Relaxed point defects in Ag2InAlTe2Se2 (C2)

Each is one defect in a periodic cell, named by the atoms that it adds and removes. Nearby atoms may have rearranged, and its site needn't be the most stable one. Unless it was free, the lattice is the bulk crystal's, which may come from another functional.

One interstitial In atom (Ag12Al6In7Se12Te12, charge +3), loosely relaxed in r2SCAN+rVV10:
49
Lattice="-8.9596 5.8969 -4.41 -8.9596 -5.8969 -4.41 -8.6199 0 8.821" pbc="T T T"
Te -13.354 1.588 -6.544
Se -11.319 4.485 -4.67
Se -15.765 -1.492 -4.551
In -17.923 -0.052 -4.552
Ag -13.494 -0.193 -4.432
Ag -9.087 5.841 -4.366
Se -11.232 -1.467 -4.28
In -9.078 -0.024 -4.334
Ag -6.629 -2.76 -2.376
Te -13.551 1.67 -2.362
Ag -11.196 3.126 -2.407
Al -15.658 3.259 -2.421
Te -8.995 -4.2 -2.265
Al -11.172 -2.779 -2.264
Te -17.818 1.677 -2.322
Ag -15.48 -2.767 -2.227
Te -8.909 1.651 -2.163
Al -6.769 3.165 -2.187
Te -13.258 -4.325 -2.129
Se -15.781 4.535 -0.426
Se -11.169 -1.463 -0.24
Se -19.945 -1.372 -0.229
Se -6.656 -1.442 -0.062
In -13.279 0.011 -0.065
Ag -8.903 -0.093 0.003
In -22.211 0.134 -0.034
In -17.735 0.105 -0.044
In -4.514 0.092 -0.036
Ag -13.373 5.646 -0.015
Se -15.568 -1.405 0.091
Se -11.101 4.357 0.078
Ag -14.036 2.796 0.301
Te -13.457 -4.299 2.039
Al -15.578 -2.794 2.149
Ag -11.213 -2.737 2.103
Te -8.839 1.648 2.122
Al -19.969 3.226 2.132
Al -10.922 3.157 2.135
Ag -19.92 -2.665 2.152
Te -17.74 1.73 2.21
Te -17.706 -4.262 2.273
Te -12.932 1.423 2.411
Ag -15.267 2.786 2.821
Se -15.568 -1.482 4.133
In -8.983 0.121 4.421
Se -11.031 -1.499 4.468
Ag -13.343 -0.301 4.723
Se -15.406 4.556 4.666
Te -13.246 1.714 6.536

One interstitial In atom (Ag12Al6In7Se12Te12, charge +1), relaxed in r2SCAN+rVV10:
49
Lattice="-8.9596 5.8969 -4.41 -8.9596 -5.8969 -4.41 -8.6199 0 8.821" pbc="T T T"
Te -13.385 1.702 -6.575
Se -15.681 -1.426 -4.598
Ag -13.475 0.004 -4.376
In -17.791 0.134 -4.416
Se -11.199 -1.325 -4.269
In -9.848 4.602 -2.754
Al -11.117 -2.605 -2.256
Ag -6.44 -2.352 -2.292
Te -13.333 1.807 -2.294
Te -13.139 -4.251 -2.173
Ag -15.409 -2.694 -2.215
Al -6.639 3.236 -2.228
Al -15.505 3.267 -2.219
Te -8.828 -3.816 -2.066
Te -8.631 1.49 -2.14
Te -17.573 1.667 -2.134
Ag -10.961 2.536 -1.13
Se -2.342 -1.116 -0.632
Se -11.235 -1.347 -0.227
Se -15.564 4.494 -0.171
Se -19.966 -1.365 -0.013
In -22.093 0.148 -0.028
In -4.548 0.143 -0.038
In -13.342 0.198 -0.002
Se -15.443 -1.346 0.092
Ag -17.702 -0.014 0.058
Se -6.683 -1.305 0.194
Ag -9.038 -0.013 0.211
Se -11.068 4.619 0.451
Ag -10.868 -2.715 2.006
Al -19.917 3.232 1.997
Te -13.263 -4.129 2.137
Al -15.396 -2.634 2.113
Te -17.749 1.795 2.126
Ag -15.372 3.175 2.144
Te -17.528 -4.148 2.216
Te -8.835 1.789 2.242
Ag -19.835 -2.69 2.297
Te -13.096 1.68 2.326
Al -10.991 3.24 2.405
Se -15.481 -1.326 4.115
Se -10.901 -1.442 4.348
In -17.661 0.113 4.304
Ag -4.415 0.009 4.447
In -8.761 0.068 4.426
Ag -13.146 -0.108 4.485
Se -15.267 4.475 4.516
Ag -16.89 -5.322 4.561
Te -13.175 1.734 6.525

One interstitial In atom (Ag12Al6In7Se12Te12, charge +2, atomic moments summing to 0.6 μB), relaxed in r2SCAN+rVV10:
49
Lattice="-8.9596 5.8969 -4.41 -8.9596 -5.8969 -4.41 -8.6199 0 8.821" pbc="T T T"
Te -13.356 1.577 -6.569
Se -11.351 4.455 -4.671
Se -15.788 -1.473 -4.535
In -17.928 0.019 -4.5
Ag -13.498 -0.188 -4.443
In -9.071 0.046 -4.411
Se -11.214 -1.435 -4.269
Te -13.537 1.677 -2.363
Ag -11.181 3.152 -2.362
Al -15.652 3.273 -2.424
Te -8.987 -4.236 -2.304
Al -11.129 -2.772 -2.269
Ag -6.637 -2.768 -2.331
Te -17.8 1.742 -2.304
Ag -15.484 -2.756 -2.205
Te -8.917 1.634 -2.166
Al -6.806 3.173 -2.164
Te -13.235 -4.305 -2.149
Se -15.78 4.537 -0.414
Se -20.175 -1.454 -0.227
Se -11.072 -1.499 -0.228
In -17.752 -0.128 -0.098
In -13.176 -0.024 -0.089
In -4.493 0.117 -0.055
Se -6.632 -1.405 -0.046
Ag -8.871 -0.064 0.018
Ag -0.204 -0.056 -0.01
In -22.321 0.074 -0.031
Ag -13.388 5.675 -0.031
Se -15.361 -1.455 0.126
Se -11.102 4.39 0.098
Ag -13.98 2.806 0.272
Te -13.431 -4.322 2.067
Te -17.722 1.744 2.137
Te -8.864 1.691 2.126
Al -19.94 3.193 2.132
Te -17.666 -4.232 2.247
Al -15.503 -2.783 2.154
Ag -19.898 -2.659 2.178
Ag -11.214 -2.737 2.151
Al -11.002 3.151 2.151
Te -12.956 1.378 2.382
Ag -15.256 2.814 2.782
Se -15.593 -1.497 4.162
In -8.984 0.132 4.406
Se -11.055 -1.464 4.496
Ag -13.385 -0.29 4.749
Se -15.519 4.529 4.676
Te -13.257 1.751 6.534

Se in place of one Ag atom (Ag11Al6In6Se13Te12, charge +3), loosely relaxed in r2SCAN+rVV10:
48
Lattice="-8.9596 5.8969 -4.41 -8.9596 -5.8969 -4.41 -8.6199 0 8.821" pbc="T T T"
Te -13.371 1.738 -6.506
Se -15.588 -1.414 -4.555
Se -11.318 4.54 -4.585
Ag -13.326 -0.059 -4.414
In -8.931 0.233 -4.397
Se -11.055 -1.34 -4.308
In -17.778 -0.056 -4.305
Al -11.219 -2.567 -2.286
Te -13.466 1.703 -2.301
Ag -11.238 3.294 -2.262
Te -13.219 -4.202 -2.151
Te -8.919 -4.11 -2.203
Ag -6.624 -2.556 -2.166
Te -17.758 1.777 -2.24
Al -15.573 3.236 -2.234
Al -6.729 3.203 -2.163
Ag -15.505 -2.664 -2.149
Te -8.91 1.796 -2.12
Se -19.874 -1.363 -0.156
Se -11.118 -1.355 -0.232
Se -15.512 4.467 -0.165
Ag -17.629 0.076 -0.076
Ag -8.891 0.057 0.039
In -21.952 0.219 0.017
In -13.294 0.151 -0.012
In -4.503 0.159 -0.03
Ag -13.237 5.83 -0.023
Se -15.445 -1.364 0.196
Se -6.657 -1.327 0.171
Se -11.012 4.455 0.181
Te -13.364 -4.217 2.111
Ag -11.119 -2.633 2.126
Te -17.715 1.755 2.117
Ag -20.007 -2.573 2.194
Te -8.852 1.716 2.249
Ag -15.396 3.234 2.239
Al -10.991 3.206 2.247
Al -19.85 3.253 2.205
Te -17.644 -4.066 2.258
Al -15.363 -2.573 2.267
Te -13.134 1.7 2.293
Se -15.442 -1.337 4.295
Ag -13.104 -0.087 4.401
In -8.725 -0.007 4.412
Se -17.27 -5.547 4.464
Se -10.893 -1.435 4.541
Se -15.144 4.498 4.555
Te -13.247 1.699 6.494

Se in place of one Ag atom (Ag11Al6In6Se13Te12, charge +2, atomic moments summing to 0.7 μB), relaxed in r2SCAN+rVV10:
48
Lattice="-8.9596 5.8969 -4.41 -8.9596 -5.8969 -4.41 -8.6199 0 8.821" pbc="T T T"
Te -13.397 1.716 -6.534
Se -11.228 4.584 -4.628
Se -15.619 -1.414 -4.546
Ag -13.348 -0.043 -4.407
In -8.936 0.2 -4.396
Se -11.08 -1.343 -4.284
In -17.8 -0.012 -4.343
Al -11.201 -2.606 -2.273
Te -13.47 1.736 -2.298
Ag -11.218 3.319 -2.318
Te -13.226 -4.212 -2.167
Ag -15.519 -2.682 -2.159
Ag -6.592 -2.488 -2.151
Te -17.762 1.759 -2.211
Al -15.595 3.244 -2.212
Te -8.9 -4.039 -2.144
Te -8.925 1.776 -2.125
Al -6.732 3.169 -2.135
Se -19.88 -1.358 -0.18
Se -11.131 -1.372 -0.223
Se -15.543 4.502 -0.16
Ag -17.62 0.05 -0.052
Ag -8.904 0.047 0.035
In -4.437 0.082 -0.015
In -21.995 0.171 0.009
In -13.278 0.155 -0.025
Ag -13.235 5.838 -0.024
Se -15.421 -1.359 0.166
Se -6.654 -1.302 0.21
Se -11.013 4.452 0.156
Te -13.398 -4.227 2.12
Ag -11.136 -2.659 2.133
Te -17.747 1.735 2.13
Al -15.425 -2.595 2.226
Ag -20.076 -2.54 2.191
Te -8.868 1.703 2.241
Al -19.888 3.241 2.229
Ag -15.43 3.205 2.187
Al -10.99 3.21 2.229
Te -17.693 -4.034 2.262
Te -13.131 1.704 2.275
Se -15.441 -1.345 4.259
Ag -13.108 -0.073 4.394
Se -16.891 -5.393 4.471
Se -10.904 -1.45 4.549
In -8.766 0.032 4.458
Se -15.106 4.394 4.576
Te -13.255 1.664 6.534

Se in place of one In atom (Ag12Al6In5Se13Te12, charge +1), relaxed in r2SCAN+rVV10:
48
Lattice="-8.9596 5.8969 -4.41 -8.9596 -5.8969 -4.41 -8.6199 0 8.821" pbc="T T T"
Te -13.341 1.679 -6.524
Se -15.817 -1.469 -4.611
Se -11.227 4.545 -4.556
Ag -8.961 -5.855 -4.41
Ag -13.607 -0.076 -4.359
In -17.852 0.185 -4.431
Se -11.269 -1.281 -4.219
Te -8.989 -4.102 -2.28
Te -8.807 1.622 -2.258
Te -13.443 1.72 -2.268
Al -6.657 3.263 -2.28
Ag -15.523 -2.62 -2.151
Al -11.144 -2.623 -2.23
Ag -6.64 -2.643 -2.179
Al -15.556 3.247 -2.198
Ag -11.105 3.207 -2.221
Te -13.253 -4.166 -2.134
Te -17.686 1.714 -2.123
Se -19.961 -1.371 -0.183
Se -11.135 -1.359 -0.184
Se -15.556 4.55 -0.177
Ag -8.869 0 0.002
In -22.096 0.142 -0.005
In -13.27 0.149 0.014
In -4.435 0.134 0.032
Ag -13.248 5.851 0.001
Ag -17.724 0.053 0.093
Se -10.996 4.505 0.117
Se -6.598 -1.353 0.177
Se -15.446 -1.312 0.188
Te -13.304 -4.169 2.132
Te -8.857 1.735 2.13
Al -15.411 -2.636 2.192
Ag -11.004 -2.637 2.173
Te -17.655 1.799 2.207
Ag -15.345 3.295 2.161
Al -10.975 3.257 2.185
Te -17.581 -4.103 2.267
Ag -19.881 -2.55 2.283
Te -13.094 1.735 2.269
Al -19.862 3.244 2.26
Se -15.229 -1.384 4.267
Ag -13.016 0.007 4.421
Se -17.473 0.079 4.416
In -8.736 0.167 4.433
Se -15.325 4.569 4.544
Se -10.831 -1.43 4.6
Te -13.171 1.742 6.575

Te in place of one Ag atom (Ag11Al6In6Se12Te13, charge +3), loosely relaxed in r2SCAN+rVV10:
48
Lattice="-8.9596 5.8969 -4.41 -8.9596 -5.8969 -4.41 -8.6199 0 8.821" pbc="T T T"
Te -13.425 1.747 -6.585
Se -11.256 4.563 -4.818
Se -15.591 -1.325 -4.505
Ag -13.304 0.045 -4.424
In -17.656 0.258 -4.371
Se -11.154 -1.416 -4.256
Te -9.015 -4.238 -2.303
Ag -6.762 -2.652 -2.279
Te -4.763 1.672 -2.332
Al -11.113 -2.695 -2.219
Te -13.399 1.77 -2.233
Te -8.887 1.831 -2.191
Al -15.57 3.419 -2.225
Al -6.67 3.427 -2.186
Te -13.248 -4.204 -2.139
Ag -15.515 -2.655 -2.149
Te -11.217 3.625 -2.095
Te -17.531 1.711 -2.049
Se -11.031 -1.408 -0.198
Se -15.485 4.577 -0.16
Se -19.969 -1.367 -0.059
Ag -8.851 0.05 -0.023
In -22.116 0.152 -0.02
In -4.483 0.185 -0.024
Ag -13.156 5.847 -0.015
Se -6.612 -1.344 0.089
Ag -17.659 -0.112 0.072
Se -15.361 -1.353 0.155
In -13.153 0.048 0.164
Se -10.898 4.606 0.485
Al -19.892 3.17 2.015
Te -13.298 -4.163 2.116
Te -17.722 1.752 2.094
Ag -19.989 -2.742 2.226
Al -15.45 -2.664 2.19
Ag -10.929 -2.72 2.158
Te -8.83 1.711 2.163
Ag -15.46 3.294 2.197
Te -17.605 -4.16 2.258
Te -13.176 1.774 2.295
Al -10.963 3.128 2.434
Se -15.48 -1.352 4.22
In -17.666 0.089 4.283
Ag -13.161 -0.076 4.351
In -8.715 0.124 4.434
Ag -17.567 5.852 4.362
Se -10.891 -1.363 4.465
Se -15.31 4.558 4.551

Te in place of one Ag atom (Ag11Al6In6Se12Te13, charge +1), loosely relaxed in r2SCAN+rVV10:
48
Lattice="-8.9596 5.8969 -4.41 -8.9596 -5.8969 -4.41 -8.6199 0 8.821" pbc="T T T"
Te -13.374 1.793 -6.516
Se -15.693 -1.369 -4.556
Ag -13.404 -0.089 -4.481
In -17.872 0.106 -4.319
Se -11.121 -1.35 -4.227
Te -11.19 2.954 -3.101
Ag -6.74 -2.645 -2.265
Te -4.675 1.706 -2.253
Te -9.013 -4.182 -2.18
Ag -15.49 -2.636 -2.173
Al -11.109 -2.645 -2.209
Te -13.616 1.58 -2.245
Al -15.619 3.321 -2.176
Al -6.693 3.347 -2.197
Te -17.667 1.704 -2.074
Te -8.771 1.674 -2.09
Te -13.224 -4.176 -2.015
Se -2.256 -0.962 -0.602
Se -11.085 -1.324 -0.202
Se -15.509 4.606 -0.18
Se -19.956 -1.314 -0.034
Ag -26.34 0.099 0.039
In -22.091 0.199 0.047
Ag -17.647 -0.007 0.123
In -4.565 0.268 0.098
Ag -13.092 5.757 0.08
Se -6.592 -1.381 0.153
Se -15.382 -1.328 0.184
Ag -8.836 -0.005 0.197
In -13.212 0.148 0.169
Se -10.921 4.371 0.237
Al -19.877 3.292 2.028
Te -13.318 -4.198 2.142
Ag -11.006 -2.704 2.067
Ag -15.401 3.282 2.132
Al -15.418 -2.653 2.188
Te -17.727 1.819 2.189
Te -8.857 1.789 2.249
Te -17.585 -4.115 2.279
Ag -19.948 -2.671 2.27
Al -10.968 3.316 2.349
Te -13.114 1.791 2.361
Se -15.424 -1.363 4.213
Se -10.872 -1.378 4.389
Ag -13.124 -0.047 4.439
In -17.574 0.118 4.377
In -8.732 0.15 4.46
Se -15.255 4.532 4.556

Te in place of one Ag atom (Ag11Al6In6Se12Te13, charge +2, atomic moments summing to 0.7 μB), loosely relaxed in r2SCAN+rVV10:
48
Lattice="-8.9596 5.8969 -4.41 -8.9596 -5.8969 -4.41 -8.6199 0 8.821" pbc="T T T"
Te -13.415 1.743 -6.595
Se -11.263 4.59 -4.787
Se -15.572 -1.353 -4.568
Ag -13.272 -0.003 -4.478
In -17.667 0.181 -4.399
Se -11.06 -1.339 -4.211
Se -19.909 -1.235 -3.913
Te -9.026 -4.241 -2.293
Ag -6.768 -2.66 -2.272
Te -13.484 1.721 -2.25
Te -13.266 -4.125 -2.162
Al -11.099 -2.661 -2.212
Ag -15.57 -2.619 -2.2
Te -8.829 1.801 -2.155
Al -6.666 3.292 -2.218
Al -15.625 3.35 -2.225
Te -17.63 1.698 -2.101
Te -11.596 3.766 -2.109
Se -11.021 -1.378 -0.186
Se -15.533 4.538 -0.17
Se -19.949 -1.389 -0.06
Ag -13.256 5.858 -0.085
Ag -17.641 -0.101 0.025
Ag -8.785 0.036 -0.036
In -22.097 0.126 -0.018
In -4.492 0.222 -0.032
Se -6.573 -1.373 0.105
Se -15.352 -1.367 0.153
In -13.154 0.052 0.162
Te -13.307 -4.198 2.108
Ag -10.995 -2.698 2.146
Te -17.722 1.705 2.107
Al -19.867 3.155 2.059
Al -15.422 -2.668 2.196
Te -8.855 1.696 2.161
Ag -15.484 3.282 2.205
Te -17.566 -4.171 2.273
Ag -19.873 -2.654 2.307
Te -13.176 1.769 2.294
Al -10.971 3.154 2.394
Se -15.421 -1.368 4.217
Ag -13.132 -0.054 4.389
In -8.735 0.129 4.44
In -17.536 0.167 4.402
Ag -17.527 5.834 4.381
Se -10.883 -1.391 4.494
Se -15.282 4.529 4.556
Te -13.212 1.728 6.493

Te in place of one Al atom (Ag12Al5In6Se12Te13, charge +1), loosely relaxed in r2SCAN+rVV10:
48
Lattice="-8.9596 5.8969 -4.41 -8.9596 -5.8969 -4.41 -8.6199 0 8.821" pbc="T T T"
Te -13.381 1.777 -6.55
Se -11.085 -1.316 -4.719
Se -15.634 -1.365 -4.585
Se -11.252 4.479 -4.527
Ag -13.323 -0.02 -4.434
In -17.787 0.099 -4.366
Te -8.898 -4.285 -2.35
Al -15.506 3.206 -2.253
Ag -15.513 -2.635 -2.228
Ag -6.715 -2.589 -2.24
Te -13.407 1.645 -2.241
Te -8.814 1.615 -2.182
Te -17.674 1.75 -2.176
Te -4.552 1.762 -2.23
Ag -11.094 3.141 -2.214
Al -6.719 3.195 -2.169
Te -13.336 -4.297 -2.065
Te -11.084 -2.429 -2.114
Se -19.931 -1.238 -0.309
Se -15.538 4.522 -0.247
Ag -8.904 -0.052 0.039
Ag -17.595 0.019 -0.009
In -22.126 0.148 0.05
In -4.418 0.101 -0.028
Se -6.594 -1.365 0.148
In -13.314 0.198 0.132
Se -10.964 4.49 0.087
Ag -13.235 5.764 0.119
Se -15.403 -1.382 0.157
Se -11.165 -1.331 0.387
Ag -19.799 -2.676 1.856
Te -17.691 1.849 2.051
Te -8.863 1.757 2.128
Te -17.539 -4.186 2.227
Te -13.323 -4.203 2.168
Al -15.42 -2.661 2.193
Al -19.855 3.275 2.221
Al -10.988 3.27 2.16
Ag -15.439 3.43 2.216
Te -13.175 1.855 2.324
Ag -11.047 -2.745 2.648
Se -15.456 -1.356 4.196
In -17.578 0.191 4.259
Ag -17.592 5.777 4.275
Ag -13.257 0.063 4.424
In -8.703 0.142 4.374
Se -10.94 -1.193 4.716
Se -15.318 4.544 4.652

Te in place of one In atom (Ag12Al6In5Se12Te13, charge +1), loosely relaxed in r2SCAN+rVV10:
48
Lattice="-8.9596 5.8969 -4.41 -8.9596 -5.8969 -4.41 -8.6199 0 8.821" pbc="T T T"
Te -13.318 1.658 -6.515
Se -15.883 -1.523 -4.607
Se -11.243 4.566 -4.563
In -17.875 0.185 -4.461
Ag -8.977 -5.846 -4.406
Ag -13.79 -0.031 -4.334
Se -11.445 -1.258 -4.14
Te -9.017 -4.075 -2.292
Te -8.788 1.609 -2.261
Te -13.445 1.747 -2.266
Ag -11.075 3.179 -2.265
Al -6.647 3.251 -2.29
Ag -6.625 -2.681 -2.173
Al -11.201 -2.64 -2.186
Te -17.673 1.699 -2.155
Al -15.568 3.26 -2.213
Te -13.291 -4.193 -2.11
Ag -15.532 -2.607 -2.087
Se -19.946 -1.389 -0.154
Se -11.15 -1.353 -0.161
Se -15.575 4.546 -0.185
Ag -8.882 0.002 0.011
In -22.07 0.138 -0.002
In -4.456 0.15 0.026
In -13.271 0.173 0.016
Ag -13.241 5.782 -0.02
Ag -17.734 0.061 0.084
Se -10.987 4.477 0.098
Se -15.443 -1.289 0.225
Se -6.607 -1.349 0.159
Te -13.253 -4.232 2.1
Te -8.856 1.739 2.136
Te -17.65 1.904 2.125
Al -15.329 -2.675 2.187
Ag -10.991 -2.653 2.174
Al -19.882 3.278 2.25
Al -10.959 3.275 2.192
Ag -15.301 3.364 2.192
Te -17.541 -4.087 2.275
Te -13.088 1.769 2.265
Ag -19.831 -2.544 2.365
Se -15.062 -1.436 4.257
Te -17.514 -0.099 4.285
Ag -12.928 0.072 4.413
In -8.733 0.186 4.438
Se -10.814 -1.422 4.583
Se -15.326 4.602 4.566
Te -13.142 1.763 6.576

Ag in place of one Se atom (Ag13Al6In6Se11Te12, charge +3), loosely relaxed in r2SCAN+rVV10:
48
Lattice="-8.9596 5.8969 -4.41 -8.9596 -5.8969 -4.41 -8.6199 0 8.821" pbc="T T T"
Te -13.092 1.503 -6.426
Se -11.141 -1.493 -4.613
Se -15.877 -1.431 -4.615
In -17.962 0.123 -4.377
Se -11.21 4.553 -4.42
Ag -13.805 0.011 -4.146
Ag -9.167 -5.539 -4.041
Al -10.881 -3.387 -3.204
Ag -11.319 0.483 -2.966
Ag -6.201 -2.745 -2.448
Ag -15.251 -2.606 -2.313
Al -6.748 3.319 -2.295
Al -15.66 3.365 -2.29
Te -8.717 1.507 -2.179
Ag -10.974 3.13 -2.17
Te -13.054 -4.224 -2.107
Te -17.661 1.713 -2.143
Te -4.588 1.863 -2.13
Te -13.55 1.808 -2.027
Te -8.757 -3.813 -1.933
Se -20.05 -1.267 -0.324
Se -15.602 4.43 -0.156
Se -6.52 -1.502 -0.009
In -4.472 0.091 0.038
In -22.232 0.178 -0.015
Se -15.598 -1.419 0.095
Ag -17.822 0.035 0.081
Se -11.099 4.491 0.074
Ag -13.392 5.788 0.066
Ag -8.203 0.391 0.259
In -14.212 0.692 0.402
Ag -19.751 -2.771 1.747
Te -13.264 -4.146 2.075
Al -15.421 -2.714 2.128
Al -10.933 3.288 2.125
Te -17.602 1.797 2.176
Te -17.529 -4.238 2.331
Te -8.738 1.885 2.372
Ag -15.17 3.066 2.388
Al -19.757 3.271 2.366
Te -12.867 1.571 2.536
Ag -10.995 -2.991 2.966
Se -15.391 -1.477 4.158
In -17.482 0.002 4.271
In -8.74 0.071 4.491
Se -15.507 4.67 4.552
Se -10.974 -1.252 4.83
Ag -13.33 -0.061 4.801

Ag in place of one Se atom (Ag13Al6In6Se11Te12, charge -1), relaxed in r2SCAN+rVV10:
48
Lattice="-8.9596 5.8969 -4.41 -8.9596 -5.8969 -4.41 -8.6199 0 8.821" pbc="T T T"
Te -13.363 1.669 -6.509
Se -11.08 -1.374 -4.457
Se -15.686 -1.325 -4.491
In -17.821 0.221 -4.471
Se -11.241 4.432 -4.468
Ag -13.315 0.048 -4.221
Te -8.952 -4.426 -2.529
Ag -6.757 -2.796 -2.347
Al -10.826 -2.556 -2.345
Te -17.942 2.07 -2.349
Te -13.138 -3.994 -2.209
Te -8.927 1.732 -2.152
Te -4.658 1.69 -2.209
Al -15.505 3.1 -2.163
Ag -11.407 3.074 -2.129
Al -6.75 3.254 -2.088
Ag -15.543 -2.602 -2.023
Te -13.556 1.398 -1.863
Se -15.51 4.614 -0.278
Se -19.871 -1.277 -0.247
Ag -17.686 0.255 -0.243
Ag -13.175 -5.815 -0.14
Ag -10.611 -1.511 -0.146
Ag -8.259 0.103 -0.056
In -22.083 0.124 0.02
Se -6.365 -1.619 0.132
In -4.379 0.13 0.087
Se -10.983 4.548 0.122
Se -15.486 -1.225 0.279
In -12.921 -0.335 0.676
Ag -19.948 -2.647 2.027
Te -13.421 -4.207 2.136
Te -8.917 1.732 2.093
Te -17.747 1.763 2.103
Ag -15.605 3.47 2.121
Te -17.664 -4.216 2.238
Al -15.565 -2.658 2.182
Al -11.052 3.289 2.171
Ag -11.505 -2.218 2.339
Te -13.275 1.988 2.285
Al -19.89 3.231 2.289
Se -15.436 -1.359 4.211
Ag -17.49 5.596 4.163
Ag -13.194 0.119 4.31
In -17.581 0.149 4.369
In -8.735 0.135 4.356
Se -15.203 4.436 4.643
Se -10.942 -1.259 4.749

Ag in place of one Se atom (Ag13Al6In6Se11Te12, charge -3), relaxed in r2SCAN+rVV10:
48
Lattice="-8.9596 5.8969 -4.41 -8.9596 -5.8969 -4.41 -8.6199 0 8.821" pbc="T T T"
Te -13.472 1.59 -6.403
Se -11.123 -1.554 -4.711
Se -15.748 -1.308 -4.725
In -17.929 0.15 -4.511
In -9.095 0.071 -4.408
Se -11.316 4.36 -4.41
Ag -13.326 -0.191 -4.204
Te -8.957 -4.389 -2.529
Al -10.907 -2.587 -2.513
Te -17.814 1.872 -2.308
Te -13.133 -4.034 -2.208
Ag -6.771 -2.716 -2.182
Te -4.626 1.711 -2.224
Al -15.427 3.073 -2.208
Al -6.794 3.177 -2.225
Ag -14.985 -1.996 -2.133
Te -8.868 1.448 -1.953
Ag -11.243 2.939 -2.041
Te -13.501 1.341 -1.945
Ag -10.526 -0.962 -0.746
Se -15.478 4.536 -0.316
Se -20.057 -1.123 -0.22
Ag -17.72 0.191 -0.079
In -22.31 0.192 0.02
Ag -13.39 -5.653 0.071
In -4.422 0.102 0.068
Se -11.186 4.631 0.074
Se -6.559 -1.42 0.203
Se -15.416 -1.121 0.394
In -12.806 -0.356 0.661
Ag -8.583 0.274 0.798
Te -17.533 -4.496 1.812
Ag -19.73 -2.859 1.76
Ag -10.551 -1.615 1.929
Ag -15.453 3.289 2.003
Al -15.59 -2.754 2.131
Te -13.256 -3.959 2.247
Te -17.792 1.797 2.213
Al -10.995 3.452 2.179
Te -8.579 2.609 2.326
Al -20.02 3.191 2.303
Te -13.087 1.913 2.373
In -8.923 -0.098 3.621
Se -15.602 -1.472 4.219
Ag -13.379 -0.014 4.412
Se -15.41 4.42 4.523
Se -11.16 -1.411 4.776
Ag -8.755 -0.117 8.476

Ag in place of one Se atom (Ag13Al6In6Se11Te12, charge -2, atomic moments summing to 0.6 μB), relaxed in r2SCAN+rVV10:
48
Lattice="-8.9596 5.8969 -4.41 -8.9596 -5.8969 -4.41 -8.6199 0 8.821" pbc="T T T"
Te -13.437 1.641 -6.442
Se -11.168 -1.522 -4.709
Se -15.789 -1.3 -4.683
In -17.96 0.193 -4.539
In -9.1 0.058 -4.415
Se -11.303 4.385 -4.435
Ag -13.367 -0.146 -4.24
Te -9.002 -4.332 -2.533
Al -11.01 -2.587 -2.53
Te -17.817 1.879 -2.295
Te -13.192 -4.069 -2.211
Ag -6.77 -2.734 -2.211
Ag -15.074 -2.053 -2.156
Te -4.632 1.706 -2.234
Al -15.442 3.073 -2.191
Al -6.799 3.171 -2.191
Ag -11.204 2.951 -2.087
Te -13.478 1.377 -1.966
Te -8.87 1.415 -1.956
Ag -10.505 -1.016 -0.735
Se -15.532 4.537 -0.293
Se -20.001 -1.148 -0.236
Ag -17.659 0.181 -0.09
In -4.438 0.093 0.048
In -22.24 0.2 0.008
Ag -13.392 -5.695 0.07
Se -11.175 4.611 0.063
Se -6.563 -1.468 0.196
Se -15.332 -1.128 0.352
In -12.76 -0.237 0.578
Ag -8.568 0.14 0.851
Ag -19.757 -2.843 1.788
Te -17.523 -4.434 1.897
Ag -10.594 -1.687 1.945
Al -15.527 -2.732 2.124
Ag -15.488 3.349 2.071
Te -13.211 -3.961 2.214
Te -17.767 1.78 2.199
Al -11.026 3.434 2.167
Te -8.641 2.45 2.322
Al -19.96 3.211 2.289
Te -13.133 1.929 2.358
In -8.92 -0.05 3.807
Se -15.586 -1.461 4.201
Ag -13.379 0.004 4.388
Se -15.371 4.458 4.577
Se -11.125 -1.367 4.736
Ag -8.717 -0.131 8.52

Ag in place of one Te atom (Ag13Al6In6Se12Te11, charge +3), relaxed in r2SCAN+rVV10:
48
Lattice="-8.9596 5.8969 -4.41 -8.9596 -5.8969 -4.41 -8.6199 0 8.821" pbc="T T T"
Te -13.283 1.579 -6.379
Se -15.469 -1.271 -4.573
Se -11.275 4.591 -4.559
In -8.979 0.267 -4.355
Se -10.876 -1.607 -4.308
Ag -13.009 -0.17 -4.107
In -17.667 -0.359 -3.648
Ag -15.755 -2.579 -2.251
Ag -6.246 -2.451 -2.289
Te -17.903 1.99 -2.296
Al -11.855 -2.083 -2.233
Te -13.509 1.737 -2.21
Al -15.607 3.276 -2.24
Ag -11.25 3.297 -2.241
Te -13.391 -4.139 -2.063
Te -8.943 1.811 -2.08
Al -6.77 3.243 -2.115
Se -19.812 -1.357 -0.239
Se -11.216 -1.17 -0.166
Ag -17.628 0.202 -0.203
Se -15.54 4.525 -0.178
Ag -8.754 -0.004 -0.015
In -4.456 0.241 0.014
Se -6.555 -1.366 0.11
Se -15.477 -1.295 0.126
In -21.875 0.148 0.062
Ag -13.236 5.827 0.055
In -13.389 0.304 0.159
Se -11.002 4.468 0.198
Se -24.183 -1.19 0.358
Ag -20.11 -2.613 2.047
Al -15.527 -2.597 2.127
Te -17.736 1.75 2.129
Te -13.437 -4.199 2.177
Te -17.714 -4.065 2.244
Ag -11.362 -2.416 2.229
Te -8.994 1.657 2.158
Al -11.13 3.15 2.223
Al -19.875 3.248 2.271
Te -13.352 1.822 2.44
Ag -15.612 3.498 2.389
Ag -17.498 5.47 3.794
Se -15.525 -1.396 4.245
Ag -13.165 -0.159 4.388
In -8.722 0.11 4.444
Ag -15.656 -4.282 4.474
Se -10.888 -1.379 4.636
Te -13.328 1.677 6.493
